Relaxed crystal structures

LiAsF6·H2O (Imma), relaxed in r2SCAN+rVV10:
{"group": "Imma", "cell": {"a": 7.325, "b": 10.432, "c": 6.025}, "sites": [["Li", "4c", 0.25, 0.25, 0.25], ["H", "8h", 0, 0.176, 0.5168], ["As", "4a", 0, 0, 0], ["O", "4e", 0, 0.25, 0.4192], ["F", "8h", 0, 0.0255, 0.7164], ["F", "16j", 0.1681, 0.1168, 0.0304]]}

LiNb2O5(OH) (P1), relaxed in r2SCAN+rVV10:
{"group": "P1", "cell": {"a": 5.546, "b": 5.465, "c": 5.485, "alpha": 57.2, "beta": 55.29, "gamma": 55.02}, "sites": [["Nb", "1a", 0, 0, 0], ["Nb", "1a", 0.5088, 0.5231, 0.4964], ["Li", "1a", 0.2835, 0.3055, 0.2841], ["H", "1a", 0.8905, 0.6079, 0.7494], ["O", "1a", 0.0842, 0.4227, 0.716], ["O", "1a", 0.6881, 0.1851, 0.3317], ["O", "1a", 0.338, 0.7867, 0.1099], ["O", "1a", 0.8663, 0.6429, 0.2277], ["O", "1a", 0.2206, 0.9127, 0.5987], ["O", "1a", 0.5904, 0.2799, 0.8546]]}

LiOH (Imm2), relaxed in r2SCAN+rVV10:
{"group": "Imm2", "cell": {"a": 4.02, "b": 3.581, "c": 2.932}, "sites": [["O", "2a", 0, 0, 0], ["H", "2a", 0, 0, 0.3291], ["Li", "2b", 0, 0.5, 0.7068]]}

LiF·H2O (P2), relaxed in r2SCAN+rVV10:
{"group": "P2", "cell": {"a": 3.129, "b": 4.029, "c": 3.156, "beta": 106.18}, "sites": [["Li", "1a", 0, 0, 0], ["O", "1c", 0.5, 0.6893, 0], ["H", "2e", 0.3348, 0.5341, 0.7706], ["F", "1b", 0, 0.2365, 0.5]]}

LiOH·2H2O (Cm), relaxed in r2SCAN+rVV10:
{"group": "Cm", "cell": {"a": 11.363, "b": 3.511, "c": 3.217, "beta": 87.99}, "sites": [["Li", "2a", 0, 0, 0], ["O", "2a", 0.1003, 0, 0.4827], ["O", "2a", 0.7539, 0, 0.8249], ["O", "2a", 0.4164, 0, 0.0435], ["H", "2a", 0.4034, 0, 0.3423], ["H", "4b", 0.1526, 0.2168, 0.5234], ["H", "4b", 0.3053, 0.2835, 0.9055]]}

LiOH·2H2O (P1), relaxed in r2SCAN+rVV10:
{"group": "P1", "cell": {"a": 3.207, "b": 3.563, "c": 5.987, "alpha": 70.44, "beta": 89.69, "gamma": 102.87}, "sites": [["Li", "1a", 0, 0, 0], ["O", "1a", 0.4651, 0.8896, 0.196], ["O", "1a", 0.5551, 0.2392, 0.5262], ["O", "1a", 0.022, 0.6041, 0.8253], ["H", "1a", 0.4867, 0.0552, 0.3028], ["H", "1a", 0.4878, 0.6184, 0.3192], ["H", "1a", 0.853, 0.2314, 0.5123], ["H", "1a", 0.2557, -0.1794, 0.7075], ["H", "1a", 0.8008, 0.5303, 0.7241]]}

LiF·2H2O (C2), relaxed in r2SCAN+rVV10:
{"group": "C2", "cell": {"a": 3.292, "b": 11.868, "c": 3.234, "beta": 105.99}, "sites": [["Li", "2a", 0, 0, 0], ["O", "2b", 0, 0.102, 0.5], ["O", "2b", 0, 0.7768, 0.5], ["H", "4c", 0.2059, 0.827, 0.6937], ["H", "4c", 0.2334, 0.1568, 0.5737], ["F", "2a", 0, 0.4253, 0]]}
